Relaxed point defects in GeZrO4 (I41/a)

Each is one defect in a periodic cell, named by the atoms that it adds and removes. Nearby atoms may have rearranged, and its site needn't be the most stable one. Unless it was free, the lattice is the bulk crystal's, which may come from another functional.

One O vacancy (Ge16O63Zr16, charge +2), loosely relaxed in r2SCAN:
95
Lattice="-9.745 0 0 0 -9.745 0 -4.8725 -4.8725 10.5941" pbc="T T T"
Zr -2.458 -7.281 0.041
Zr -2.551 -2.523 0.044
Zr -7.321 -2.414 0.024
O -3.596 -8.894 0.887
O -6.185 -5.691 0.872
O -1.322 -5.694 0.87
O -8.483 -4.006 0.904
O -3.632 -4.04 0.931
O -1.419 -0.906 0.862
O -6.239 -0.781 0.876
O -8.47 -6.598 1.672
O -8.476 -1.479 1.749
O -6.276 -8.164 1.761
O -1.336 -8.168 1.786
O -3.605 -6.471 1.775
O -6.23 -3.263 1.802
O -1.332 -3.287 1.793
O -3.639 -1.596 1.78
Ge -4.917 -7.339 2.629
Ge -9.744 -2.422 2.619
Zr -2.457 -9.754 2.654
Ge -9.764 -7.35 2.659
Zr -7.341 -4.9 2.657
Zr -2.433 -4.9 2.67
Ge -4.878 -2.497 2.672
Zr -7.209 -9.833 2.755
O -8.874 -8.702 3.408
O -10.604 -10.894 3.521
O -4.056 -8.634 3.512
O -10.576 -6.02 3.518
O -5.742 -6.033 3.518
O -8.892 -3.715 3.525
O -5.698 -10.944 3.592
O -4.011 -3.761 3.558
O -8.145 -10.933 4.446
O -3.26 -10.879 4.437
O -11.307 -8.604 4.406
O -6.445 -8.63 4.445
O -8.184 -6.052 4.375
O -3.279 -6.026 4.421
O -11.33 -3.769 4.439
O -6.448 -3.777 4.433
Zr -9.734 -9.77 5.281
Zr -4.839 -9.753 5.313
Ge -12.158 -7.314 5.289
Ge -7.303 -7.312 5.291
Zr -9.755 -4.886 5.285
Zr -4.836 -4.876 5.305
Ge -7.258 -2.46 5.317
Ge -12.153 -2.441 5.299
O -8.607 -8.181 6.141
O -10.825 -11.369 6.171
O -5.981 -11.325 6.197
O -3.72 -8.151 6.175
O -10.876 -6.458 6.178
O -6.033 -6.436 6.188
O -3.685 -3.286 6.213
O -8.478 -3.386 6.257
O -8.602 -5.774 7.046
O -8.588 -10.613 7.065
O -3.693 -10.581 7.063
O -10.865 -8.903 7.063
O -5.992 -8.892 7.076
O -3.728 -5.713 7.085
O -10.838 -4.033 7.097
O -5.924 -3.991 7.093
Ge -7.37 -4.753 7.773
Ge -7.302 -9.748 7.938
Zr -9.763 -7.31 7.942
Zr -4.844 -7.336 7.893
Zr -9.721 -12.174 7.951
Zr -4.83 -12.126 7.953
Ge -12.172 -9.708 7.953
Ge -12.171 -4.854 7.959
O -8.118 -13.297 8.848
O -11.303 -11.001 8.837
O -6.433 -11.013 8.845
O -13.021 -8.405 8.82
O -8.149 -8.435 8.818
O -11.326 -6.153 8.846
O -6.42 -5.971 8.823
O -13 -13.315 8.906
O -10.563 -13.271 9.731
O -13.73 -10.954 9.679
O -8.887 -11.02 9.715
O -10.602 -8.421 9.729
O -5.722 -8.359 9.727
O -8.909 -6.184 9.729
O -13.753 -6.132 9.706
O -5.598 -13.179 9.836
Ge -5.381 -5.134 10.116
Zr -12.121 -12.063 10.522
Ge -9.759 -9.737 10.572
Ge -4.904 -9.709 10.578
Ge -9.754 -4.871 10.588

One O vacancy (Ge16O63Zr16, charge +1, atomic moments summing to 0.7 μB), loosely relaxed in r2SCAN:
95
Lattice="-9.745 0 0 0 -9.745 0 -4.8725 -4.8725 10.5941" pbc="T T T"
Ge -9.756 -9.723 0.097
O -3.606 -8.878 0.89
O -6.148 -5.678 0.854
O -1.32 -5.719 0.871
O -8.465 -4.025 0.889
O -3.599 -4.004 0.901
O -6.254 -0.776 0.862
O -1.383 -0.85 0.865
O -1.244 -8.196 1.737
O -8.439 -6.57 1.698
O -6.253 -8.156 1.76
O -3.567 -6.477 1.777
O -1.312 -3.28 1.774
O -6.231 -3.242 1.794
O -3.615 -1.575 1.768
O -8.495 -1.485 1.752
Zr -2.448 -9.757 2.649
Ge -4.891 -7.33 2.62
Zr -7.32 -4.887 2.641
Zr -2.438 -4.884 2.647
Ge -4.865 -2.48 2.645
Ge -9.752 -2.428 2.641
Zr -7.206 -9.819 2.743
Ge -9.739 -7.325 2.675
O -8.864 -8.686 3.425
O -10.598 -10.883 3.529
O -4.045 -8.623 3.517
O -10.582 -6.003 3.506
O -5.731 -6.025 3.501
O -4.021 -3.754 3.54
O -8.888 -3.729 3.505
O -5.683 -10.922 3.565
O -8.137 -10.918 4.428
O -3.262 -10.876 4.438
O -11.296 -8.578 4.385
O -6.448 -8.633 4.439
O -8.182 -6.052 4.372
O -3.28 -6.012 4.425
O -6.467 -3.774 4.427
O -11.328 -3.744 4.426
Zr -9.734 -9.764 5.283
Zr -4.848 -9.753 5.326
Ge -12.168 -7.311 5.292
Ge -7.301 -7.312 5.289
Zr -9.746 -4.872 5.294
Zr -4.862 -4.883 5.301
Ge -7.288 -2.467 5.323
Ge -12.173 -2.445 5.312
O -8.616 -8.162 6.139
O -10.869 -11.332 6.178
O -5.991 -11.346 6.185
O -3.704 -8.172 6.185
O -5.999 -6.466 6.155
O -10.878 -6.448 6.17
O -8.613 -3.297 6.177
O -3.72 -3.297 6.203
O -8.596 -10.598 7.056
O -3.732 -10.604 7.079
O -10.875 -8.888 7.052
O -6.005 -8.892 7.076
O -8.602 -5.727 7.05
O -3.749 -5.713 7.09
O -10.887 -4.014 7.081
O -6.014 -4.026 7.069
Zr -9.727 -12.178 7.931
Ge -12.191 -9.708 7.92
Ge -7.307 -9.743 7.945
Zr -9.754 -7.295 7.932
Ge -7.312 -4.878 7.948
Zr -4.879 -12.191 7.961
Zr -4.887 -7.295 7.955
Ge -12.193 -4.858 7.957
O -8.157 -13.32 8.823
O -11.322 -10.999 8.819
O -6.457 -11.045 8.823
O -8.194 -8.469 8.827
O -13.042 -8.432 8.828
O -11.341 -6.16 8.827
O -6.493 -6.205 8.803
O -13.014 -13.319 8.905
O -10.581 -13.279 9.72
O -5.73 -13.327 9.713
O -13.77 -11.032 9.71
O -8.892 -11.042 9.709
O -10.608 -8.411 9.714
O -5.739 -8.443 9.716
O -8.918 -6.164 9.718
O -13.796 -6.161 9.75
Zr -12.106 -12.056 10.524
Ge -9.719 -9.708 10.544
Ge -9.76 -14.607 10.59
Zr -7.312 -12.184 10.591
Ge -4.894 -9.741 10.59
Zr -12.209 -7.298 10.582
Zr -7.323 -7.302 10.59

One Zr vacancy (Ge16O64Zr15, charge -4), loosely relaxed in r2SCAN:
95
Lattice="-9.745 0 0 0 -9.745 0 -4.8725 -4.8725 10.5941" pbc="T T T"
Ge -9.747 -9.746 0.049
Zr -7.315 -7.27 0.032
Zr -2.431 -2.477 0.032
O -8.364 -8.921 0.798
O -1.357 -5.671 0.833
O -8.388 -4.075 0.832
O -1.384 -0.826 0.799
O -3.579 -8.87 0.866
O -6.115 -5.718 0.936
O -3.629 -4.027 0.936
O -6.168 -0.876 0.866
O -1.158 -8.203 1.609
O -8.59 -1.542 1.609
O -6.165 -8.158 1.771
O -8.495 -6.464 1.801
O -3.475 -6.499 1.825
O -1.252 -3.281 1.801
O -6.272 -3.246 1.827
O -3.582 -1.586 1.771
Ge -4.846 -7.318 2.621
Ge -4.901 -2.427 2.621
Zr -7.366 -9.769 2.659
Zr -2.381 -9.719 2.659
Zr -7.323 -4.93 2.659
Zr -2.424 -4.817 2.658
Ge -9.817 -7.368 2.781
Ge -9.676 -2.377 2.782
O -10.758 -10.94 3.471
O -5.684 -10.853 3.516
O -8.734 -8.551 3.47
O -4.062 -8.636 3.517
O -5.699 -6.031 3.52
O -10.572 -5.897 3.467
O -8.919 -3.848 3.467
O -4.048 -3.714 3.52
O -8.21 -11.172 4.062
O -11.28 -8.319 4.063
O -3.275 -10.81 4.47
O -6.472 -8.682 4.471
O -8.167 -6.077 4.474
O -3.252 -5.952 4.455
O -6.496 -3.793 4.457
O -11.324 -3.669 4.474
Ge -12.107 -7.319 5.24
Ge -7.386 -2.425 5.242
Ge -12.17 -12.106 5.346
Zr -4.874 -9.745 5.286
Ge -7.32 -7.384 5.346
Zr -9.746 -4.874 5.303
Zr -4.874 -4.873 5.295
O -6.079 -11.324 6.115
O -3.666 -8.169 6.115
O -10.81 -6.473 6.117
O -5.951 -6.497 6.131
O -8.682 -3.276 6.118
O -3.794 -3.25 6.131
O -11.173 -11.281 6.526
O -8.317 -8.21 6.526
O -8.553 -10.759 7.118
O -3.849 -10.573 7.121
O -5.897 -8.919 7.122
O -10.937 -8.736 7.12
O -8.638 -5.684 7.072
O -3.716 -5.698 7.068
O -10.854 -4.063 7.072
O -6.032 -4.049 7.069
Ge -12.123 -9.817 7.806
Ge -7.369 -9.675 7.805
Zr -4.93 -12.17 7.93
Zr -9.772 -12.125 7.93
Zr -9.721 -7.366 7.93
Zr -4.816 -7.322 7.929
Ge -7.32 -4.902 7.968
Ge -12.173 -4.846 7.967
O -8.16 -13.327 8.818
O -12.991 -13.22 8.762
O -6.465 -10.996 8.788
O -13.026 -8.495 8.787
O -6.5 -6.273 8.763
O -11.332 -6.164 8.817
O -11.287 -10.901 8.98
O -8.205 -8.591 8.979
O -5.72 -13.376 9.652
O -10.621 -13.324 9.723
O -8.87 -6.167 9.723
O -13.773 -6.116 9.653
O -13.82 -11.103 9.757
O -8.921 -11.129 9.79
O -10.57 -8.362 9.791
O -5.671 -8.388 9.756
Ge -9.744 -9.745 10.539
Zr -7.27 -12.175 10.557
Ge -4.873 -9.746 10.591
Zr -12.221 -7.315 10.555
Ge -9.746 -4.873 10.592

One Zr vacancy (Ge16O64Zr15, charge -3, atomic moments summing to 0.9 μB), loosely relaxed in r2SCAN:
95
Lattice="-9.745 0 0 0 -9.745 0 -4.8725 -4.8725 10.5941" pbc="T T T"
Ge -9.748 -9.746 0.026
Zr -7.315 -7.285 0.029
Ge -0.005 -4.871 0
Zr -2.431 -2.467 0.027
Ge -4.873 -0.003 -0.001
O -8.383 -8.92 0.808
O -1.357 -5.681 0.83
O -8.392 -4.083 0.84
O -1.364 -0.833 0.805
O -3.587 -8.868 0.87
O -6.13 -5.726 0.938
O -3.621 -4.025 0.931
O -6.164 -0.879 0.871
O -1.181 -8.194 1.612
O -8.568 -1.56 1.624
O -6.173 -8.161 1.772
O -8.505 -6.477 1.811
O -3.494 -6.489 1.819
O -6.255 -3.257 1.823
O -1.251 -3.289 1.791
O -3.576 -1.585 1.767
Ge -4.852 -7.32 2.62
Ge -4.892 -2.424 2.618
Zr -7.358 -9.78 2.65
Zr -2.378 -9.724 2.655
Zr -7.314 -4.923 2.662
Zr -2.435 -4.815 2.655
Ge -9.845 -7.361 2.777
Ge -9.688 -2.387 2.762
O -10.742 -10.93 3.472
O -5.685 -10.858 3.519
O -4.058 -8.629 3.523
O -8.749 -8.545 3.471
O -5.704 -6.035 3.525
O -10.582 -5.892 3.472
O -8.904 -3.826 3.478
O -4.044 -3.709 3.525
O -8.206 -11.152 4.078
O -11.277 -8.322 4.066
O -3.272 -10.809 4.465
O -6.475 -8.68 4.458
O -8.174 -6.076 4.47
O -3.252 -5.95 4.452
O -6.493 -3.793 4.453
O -11.316 -3.661 4.469
Ge -12.112 -7.314 5.238
Ge -7.376 -2.432 5.244
Ge -12.172 -12.108 5.339
Zr -4.87 -9.743 5.28
Ge -7.307 -7.372 5.334
Zr -9.747 -4.87 5.304
Zr -4.869 -4.871 5.293
O -6.082 -11.316 6.121
O -3.656 -8.175 6.122
O -10.812 -6.476 6.124
O -5.948 -6.495 6.133
O -8.678 -3.268 6.129
O -3.79 -3.248 6.134
O -11.157 -11.288 6.522
O -8.323 -8.208 6.509
O -8.556 -10.729 7.116
O -3.833 -10.584 7.116
O -5.9 -8.907 7.109
O -10.921 -8.763 7.122
O -8.631 -5.691 7.068
O -3.713 -5.698 7.063
O -10.853 -4.066 7.074
O -6.034 -4.046 7.062
Ge -12.13 -9.815 7.831
Ge -7.354 -9.66 7.82
Zr -4.927 -12.184 7.927
Zr -9.778 -12.136 7.943
Zr -9.729 -7.361 7.941
Zr -4.812 -7.312 7.932
Ge -12.172 -4.855 7.971
Ge -7.318 -4.896 7.97
O -8.163 -13.32 8.813
O -13 -13.235 8.766
O -6.476 -10.995 8.777
O -13.024 -8.497 8.793
O -6.489 -6.258 8.766
O -11.334 -6.175 8.819
O -11.304 -10.927 8.975
O -8.192 -8.562 8.963
O -5.726 -13.368 9.649
O -10.624 -13.332 9.719
O -5.674 -8.396 9.748
O -8.87 -6.161 9.717
O -13.768 -6.126 9.655
O -13.828 -11.102 9.759
O -8.918 -11.108 9.779
O -10.576 -8.384 9.786
Zr -7.286 -12.183 10.561
Ge -9.75 -9.749 10.565
Zr -12.213 -7.318 10.565

One Ge vacancy (Ge15O64Zr16, charge -4), loosely relaxed in r2SCAN:
95
Lattice="-9.745 0 0 0 -9.745 0 -4.8725 -4.8725 10.5941" pbc="T T T"
Ge -4.873 -9.744 0.027
Zr -7.369 -7.4 0.063
Zr -2.376 -2.342 0.064
O -3.561 -8.888 0.86
O -6.197 -5.708 0.867
O -1.266 -5.743 0.878
O -8.478 -4 0.878
O -3.548 -4.036 0.867
O -6.184 -0.857 0.861
O -8.336 -8.794 1.013
O -1.408 -0.951 1.014
O -6.061 -8.161 1.77
O -1.365 -8.129 1.792
O -8.443 -6.404 1.81
O -3.574 -6.432 1.795
O -6.171 -3.312 1.794
O -1.303 -3.339 1.811
O -8.38 -1.615 1.793
O -3.683 -1.582 1.771
Zr -2.381 -9.815 2.569
Zr -7.365 -9.672 2.57
Ge -9.75 -7.333 2.578
Zr -2.436 -4.898 2.63
Zr -7.311 -4.845 2.631
Ge -9.742 -2.408 2.578
Ge -4.825 -7.302 2.688
Ge -4.922 -2.44 2.688
O -10.58 -6.027 3.516
O -5.721 -5.994 3.527
O -8.911 -3.713 3.516
O -4.023 -3.747 3.528
O -10.568 -10.919 3.568
O -5.746 -10.871 3.556
O -8.923 -8.567 3.567
O -3.999 -8.616 3.556
O -3.286 -10.907 4.404
O -8.155 -10.832 4.432
O -11.336 -8.655 4.432
O -6.459 -8.58 4.403
O -3.286 -6.032 4.415
O -6.459 -3.709 4.415
O -8.129 -5.969 4.456
O -11.362 -3.773 4.456
Ge -7.326 -12.157 5.281
Zr -9.745 -9.743 5.295
Zr -4.874 -9.744 5.296
Ge -12.165 -7.33 5.281
Ge -7.286 -7.291 5.31
Zr -9.745 -4.871 5.295
Zr -4.873 -4.872 5.298
Ge -2.459 -2.451 5.311
O -10.843 -6.488 6.136
O -8.647 -3.256 6.137
O -10.907 -11.331 6.177
O -6.036 -11.332 6.189
O -8.584 -8.157 6.177
O -3.709 -8.158 6.188
O -5.961 -6.462 6.16
O -3.783 -3.282 6.161
O -3.746 -10.618 7.036
O -6.002 -8.87 7.036
O -3.698 -5.694 7.026
O -6.049 -4.05 7.027
O -8.622 -10.593 7.065
O -10.87 -8.896 7.064
O -8.59 -5.707 7.076
O -10.901 -4.037 7.076
Ge -12.177 -9.793 7.904
Ge -7.315 -9.696 7.905
Zr -9.772 -12.18 7.961
Zr -4.944 -12.235 8.022
Zr -9.72 -7.308 7.962
Zr -4.801 -7.253 8.022
Ge -12.207 -4.867 8.013
Ge -7.285 -4.877 8.014
O -13.002 -13.251 8.799
O -8.213 -13.314 8.781
O -11.306 -11.043 8.798
O -6.456 -10.934 8.822
O -13.035 -8.555 8.821
O -8.186 -8.446 8.798
O -11.279 -6.174 8.781
O -6.49 -6.238 8.799
O -5.824 -13.209 9.577
O -13.67 -6.281 9.58
O -10.617 -13.35 9.713
O -13.761 -11.055 9.732
O -8.909 -11.069 9.725
O -10.582 -8.419 9.725
O -5.732 -8.434 9.731
O -8.874 -6.138 9.713
Zr -7.216 -12.24 10.53
Zr -12.276 -7.246 10.528
Ge -9.745 -9.744 10.593
Ge -4.872 -9.743 10.566

One Ge vacancy (Ge15O64Zr16, charge -3, atomic moments summing to 0.9 μB), loosely relaxed in r2SCAN:
95
Lattice="-9.745 0 0 0 -9.745 0 -4.8725 -4.8725 10.5941" pbc="T T T"
Ge -4.873 -9.744 0.024
Zr -7.345 -7.372 0.037
Ge -4.871 -4.871 0.001
Zr -2.393 -2.359 0.048
O -3.565 -8.888 0.863
O -6.196 -5.706 0.867
O -1.269 -5.737 0.882
O -8.475 -4.008 0.883
O -3.549 -4.036 0.869
O -6.184 -0.853 0.864
O -8.344 -8.799 0.99
O -1.404 -0.944 0.995
O -6.078 -8.161 1.766
O -1.36 -8.134 1.783
O -8.436 -6.431 1.8
O -3.574 -6.435 1.794
O -6.175 -3.307 1.796
O -1.308 -3.322 1.803
O -8.388 -1.607 1.784
O -3.675 -1.581 1.766
Zr -2.392 -9.802 2.581
Zr -7.349 -9.693 2.59
Ge -9.755 -7.332 2.586
Zr -7.315 -4.852 2.639
Zr -2.433 -4.892 2.637
Ge -9.741 -2.409 2.584
Ge -4.834 -7.303 2.686
Ge -4.914 -2.442 2.687
O -4.003 -8.616 3.55
O -10.581 -6.025 3.515
O -5.722 -5.995 3.527
O -8.909 -3.714 3.515
O -4.024 -3.748 3.53
O -10.573 -10.912 3.558
O -5.743 -10.872 3.552
O -8.916 -8.577 3.55
O -3.288 -10.905 4.404
O -8.153 -10.84 4.429
O -11.336 -8.647 4.428
O -6.458 -8.582 4.404
O -3.289 -6.031 4.416
O -6.457 -3.713 4.418
O -8.133 -5.973 4.45
O -11.358 -3.771 4.452
Ge -7.324 -12.163 5.286
Zr -9.746 -9.744 5.291
Zr -4.872 -9.743 5.295
Ge -12.166 -7.325 5.284
Ge -7.291 -7.293 5.306
Zr -9.745 -4.871 5.296
Zr -4.872 -4.872 5.303
Ge -2.455 -2.45 5.307
O -10.846 -6.484 6.142
O -8.644 -3.259 6.142
O -10.905 -11.329 6.177
O -6.033 -11.329 6.188
O -8.588 -8.159 6.174
O -3.711 -8.159 6.188
O -5.969 -6.463 6.163
O -3.776 -3.281 6.165
O -3.745 -10.611 7.041
O -6.003 -8.876 7.04
O -3.706 -5.701 7.039
O -6.041 -4.043 7.04
O -8.623 -10.594 7.065
O -10.868 -8.895 7.065
O -8.591 -5.708 7.077
O -10.9 -4.036 7.078
Ge -12.175 -9.784 7.906
Ge -7.317 -9.703 7.907
Zr -9.767 -12.184 7.956
Zr -4.926 -12.219 8.002
Zr -9.723 -7.304 7.956
Zr -4.821 -7.268 8.002
Ge -12.207 -4.863 8.006
Ge -7.285 -4.88 8.007
O -13.012 -13.259 8.809
O -8.189 -13.307 8.79
O -11.311 -11.045 8.798
O -6.456 -10.947 8.825
O -13.034 -8.54 8.826
O -8.18 -8.442 8.798
O -11.302 -6.18 8.791
O -6.478 -6.229 8.808
O -5.825 -13.217 9.591
O -13.664 -6.272 9.593
O -10.609 -13.346 9.708
O -13.765 -11.053 9.728
O -8.911 -11.066 9.726
O -10.58 -8.422 9.726
O -5.727 -8.434 9.727
O -8.882 -6.14 9.708
Zr -7.246 -12.217 10.555
Ge -4.874 -9.743 10.567
Zr -12.244 -7.272 10.555

One interstitial O atom (Ge16O65Zr16, charge -2), loosely relaxed in r2SCAN:
97
Lattice="-9.745 0 0 0 -9.745 0 -4.8725 -4.8725 10.5941" pbc="T T T"
Zr -7.267 -7.254 0.011
Zr -2.443 -7.289 0.018
Zr -7.196 -2.528 0.038
Zr -2.542 -2.445 0.039
Ge -9.707 -0.021 0.041
O -4.999 -2.935 0.556
O -3.163 -4.348 0.718
O -3.57 -8.895 0.879
O -8.42 -8.831 0.865
O -6.134 -5.591 0.888
O -8.486 -4.008 0.88
O -1.311 -0.863 0.855
O -6.204 -0.776 0.881
O -1.126 -5.863 0.957
O -8.549 -1.463 1.7
O -1.286 -8.202 1.769
O -6.146 -8.119 1.773
O -8.38 -6.465 1.796
O -3.528 -6.515 1.819
O -1.267 -3.305 1.78
O -3.45 -1.592 1.852
O -6.659 -3.085 2.127
Ge -4.957 -2.462 2.412
Zr -7.28 -9.743 2.642
Ge -9.744 -7.291 2.595
Zr -2.418 -4.879 2.637
Ge -9.723 -2.425 2.617
Zr -2.416 -9.751 2.654
Ge -4.851 -7.311 2.687
Zr -7.333 -4.882 2.705
O -4.127 -3.791 3.341
O -10.577 -10.884 3.528
O -5.639 -10.862 3.471
O -8.886 -8.597 3.498
O -4.011 -8.621 3.547
O -10.58 -6.019 3.536
O -5.739 -6.043 3.566
O -8.941 -3.729 3.562
O -8.123 -10.894 4.405
O -11.315 -8.589 4.383
O -6.453 -8.62 4.426
O -8.177 -6.01 4.445
O -3.291 -6.019 4.425
O -11.4 -3.76 4.439
O -3.233 -10.84 4.476
O -6.488 -3.82 4.541
Ge -12.173 -12.168 5.328
Zr -4.85 -9.774 5.303
Zr -9.747 -9.747 5.258
Ge -7.294 -7.306 5.29
Ge -2.445 -7.335 5.297
Zr -9.761 -4.858 5.3
Zr -4.868 -4.876 5.304
Ge -7.305 -2.448 5.312
O -10.812 -11.371 6.144
O -8.615 -8.154 6.147
O -3.771 -3.261 6.149
O -6.011 -11.335 6.191
O -3.784 -8.139 6.152
O -10.884 -6.462 6.153
O -6.008 -6.451 6.179
O -8.619 -3.277 6.188
O -10.959 -8.885 6.91
O -8.61 -10.571 7.077
O -3.703 -10.57 7.113
O -6.042 -8.882 7.079
O -8.607 -5.716 7.052
O -3.718 -5.723 7.073
O -10.899 -4.048 7.087
O -5.993 -4.038 7.137
Zr -9.776 -7.325 7.866
Zr -9.739 -12.182 7.953
Zr -4.852 -12.171 7.974
Ge -12.108 -9.707 8.044
Ge -7.32 -9.728 7.98
Zr -4.883 -7.298 7.966
Ge -12.186 -4.896 8.005
Ge -7.324 -4.888 7.996
O -11.394 -11.202 8.739
O -13.046 -13.325 8.829
O -8.133 -13.273 8.821
O -13.12 -8.439 8.823
O -8.245 -8.441 8.825
O -11.306 -6.23 8.818
O -6.47 -6.212 8.827
O -6.453 -11.013 8.866
O -10.826 -8.803 9.328
O -8.842 -6.032 9.611
O -10.611 -13.336 9.704
O -8.957 -11.062 9.722
O -13.74 -11.023 9.728
O -5.788 -8.452 9.719
O -13.706 -6.151 9.708
O -5.716 -13.322 9.758
Ge -9.743 -14.601 10.588
Ge -4.895 -9.728 10.581
Ge -9.683 -9.602 10.567

One interstitial O atom (Ge16O65Zr16, charge -1, atomic moments summing to 0.9 μB), relaxed in r2SCAN:
97
Lattice="-9.745 0 0 0 -9.745 0 -4.8725 -4.8725 10.5941" pbc="T T T"
Ge -9.712 -9.732 0.01
Zr -7.27 -7.284 0.005
Zr -2.443 -7.305 0.001
Zr -7.279 -2.482 0.015
Zr -2.418 -2.426 0.001
O -3.258 -4.221 0.71
O -5.271 -3.055 0.78
O -3.579 -8.908 0.873
O -8.429 -8.841 0.87
O -1.201 -5.806 0.915
O -6.162 -5.63 0.896
O -8.458 -4.024 0.872
O -6.233 -0.775 0.881
O -1.295 -0.834 0.851
O -8.544 -1.487 1.705
O -1.303 -8.18 1.763
O -6.159 -8.12 1.776
O -8.428 -6.472 1.787
O -3.553 -6.479 1.788
O -1.255 -3.294 1.763
O -3.466 -1.602 1.812
O -6.655 -3.051 2.198
Ge -4.908 -2.421 2.531
Zr -2.422 -9.751 2.643
Zr -7.289 -9.739 2.64
Ge -9.759 -7.315 2.628
Zr -2.418 -4.869 2.619
Ge -9.723 -2.427 2.639
Ge -4.852 -7.307 2.671
Zr -7.353 -4.942 2.716
O -4.109 -3.781 3.389
O -10.583 -10.882 3.525
O -5.636 -10.826 3.498
O -8.887 -8.613 3.504
O -3.999 -8.605 3.535
O -10.586 -6.009 3.523
O -8.922 -3.741 3.549
O -5.734 -6.038 3.56
O -8.126 -10.911 4.398
O -11.307 -8.584 4.373
O -6.446 -8.614 4.423
O -8.18 -6.026 4.443
O -3.281 -6.004 4.408
O -11.377 -3.748 4.417
O -3.238 -10.849 4.455
O -6.486 -3.812 4.533
Ge -12.161 -12.166 5.316
Ge -7.297 -12.189 5.327
Zr -9.744 -9.754 5.265
Zr -4.837 -9.75 5.307
Ge -7.29 -7.316 5.3
Ge -2.436 -7.32 5.277
Zr -9.766 -4.863 5.303
Zr -4.856 -4.867 5.301
O -10.804 -11.377 6.144
O -8.609 -8.166 6.149
O -3.771 -8.119 6.143
O -3.751 -3.254 6.148
O -5.996 -11.32 6.183
O -10.879 -6.463 6.151
O -6.023 -6.43 6.187
O -8.597 -3.299 6.2
O -10.937 -8.895 6.918
O -8.6 -10.591 7.067
O -3.684 -10.555 7.107
O -6.021 -8.876 7.064
O -8.615 -5.723 7.074
O -3.722 -5.711 7.066
O -10.893 -4.044 7.073
O -5.973 -4.011 7.109
Zr -9.76 -7.34 7.88
Zr -4.867 -7.293 7.944
Ge -7.296 -4.874 7.932
Zr -9.731 -12.197 7.953
Zr -4.833 -12.151 7.96
Ge -12.09 -9.705 8.04
Ge -7.308 -9.733 7.951
Ge -12.177 -4.891 7.986
O -13.041 -13.332 8.831
O -8.148 -13.337 8.835
O -11.375 -11.186 8.755
O -6.453 -11.023 8.841
O -13.082 -8.421 8.812
O -8.189 -8.43 8.798
O -11.319 -6.224 8.814
O -6.465 -6.179 8.819
O -10.761 -8.765 9.354
O -10.603 -13.355 9.701
O -5.708 -13.295 9.737
O -8.944 -11.077 9.726
O -13.736 -11.03 9.723
O -5.733 -8.449 9.704
O -8.923 -6.207 9.722
O -13.736 -6.148 9.702
Ge -9.712 -9.662 10.578
Ge -4.88 -9.743 10.585
Ge -9.748 -4.888 10.591

One interstitial Zr atom (Ge16O64Zr17, charge +4), loosely relaxed in r2SCAN:
97
Lattice="-9.745 0 0 0 -9.745 0 -4.8725 -4.8725 10.5941" pbc="T T T"
Zr -7.322 -7.274 0.002
Zr -2.422 -7.343 0
O -8.366 -8.891 0.835
O -1.374 -5.727 0.838
O -8.535 -4.074 0.812
O -3.644 -4.017 0.767
O -6.106 -0.86 0.773
O -1.221 -0.797 0.813
O -3.618 -8.874 0.899
O -6.127 -5.74 0.902
Zr -4.88 -2.447 1.48
O -6.172 -8.182 1.744
O -1.252 -8.172 1.721
O -8.491 -6.449 1.723
O -3.569 -6.437 1.747
O -1.224 -3.334 1.693
O -8.536 -1.53 1.693
O -3.151 -1.631 1.836
O -6.618 -3.229 1.851
Zr -7.274 -9.79 2.602
Zr -2.373 -9.723 2.61
Ge -9.747 -7.307 2.635
Ge -4.874 -7.305 2.581
Zr -7.379 -4.892 2.608
Zr -2.474 -4.828 2.599
Ge -9.75 -2.436 2.651
O -5.545 -10.923 3.279
O -4.206 -3.69 3.276
O -10.586 -10.867 3.527
O -8.83 -8.552 3.528
O -3.971 -8.534 3.547
O -10.666 -6.065 3.528
O -5.778 -6.077 3.546
O -8.913 -3.751 3.524
O -8.14 -10.89 4.337
O -11.354 -3.723 4.335
O -6.441 -8.666 4.394
O -11.326 -8.64 4.427
O -8.17 -5.975 4.424
O -3.307 -5.945 4.394
Ge -4.874 -2.433 4.396
O -3.34 -11.05 4.528
O -6.408 -3.56 4.532
Zr -9.719 -9.713 5.247
Ge -7.376 -7.373 5.181
Ge -12.116 -7.238 5.18
Zr -9.775 -4.897 5.247
Zr -4.764 -9.496 5.304
Zr -4.981 -5.112 5.303
Ge -7.46 -12.054 5.485
Ge -12.029 -2.554 5.481
O -5.818 -11.324 5.907
O -3.925 -3.285 5.905
O -10.796 -11.267 6.212
O -8.598 -8.184 6.169
O -3.638 -8.058 6.184
O -6.109 -6.551 6.182
O -10.894 -6.427 6.168
O -8.698 -3.342 6.207
O -8.341 -10.755 6.906
O -11.144 -3.859 6.905
O -5.921 -8.943 7.039
O -3.828 -5.663 7.04
O -6.1 -3.977 7.049
O -3.642 -10.634 7.05
O -10.791 -8.902 7.11
O -8.7 -5.704 7.107
Zr -9.742 -12.182 7.938
Zr -4.871 -12.18 7.942
Ge -12.153 -9.718 7.92
Ge -7.254 -9.729 7.93
Zr -9.747 -7.301 7.948
Zr -4.873 -7.304 7.922
Ge -12.235 -4.882 7.926
Ge -7.337 -4.891 7.919
O -13.041 -13.266 8.753
O -6.438 -11.082 8.759
O -8.209 -8.52 8.785
O -13.001 -8.407 8.777
O -6.495 -6.208 8.773
O -11.294 -6.099 8.785
O -8.27 -13.471 8.904
O -11.205 -10.868 8.915
O -10.651 -13.266 9.618
O -8.835 -11.097 9.618
O -5.709 -8.511 9.608
O -13.79 -6.102 9.612
O -5.72 -13.295 9.672
O -13.763 -11.063 9.67
O -10.582 -8.295 9.935
O -8.912 -6.308 9.92
Ge -9.694 -14.51 10.423
Ge -9.809 -9.854 10.405
Zr -7.097 -7.271 10.546
Ge -14.569 -14.544 10.564
Ge -4.926 -9.816 10.553
Zr -12.401 -7.341 10.552
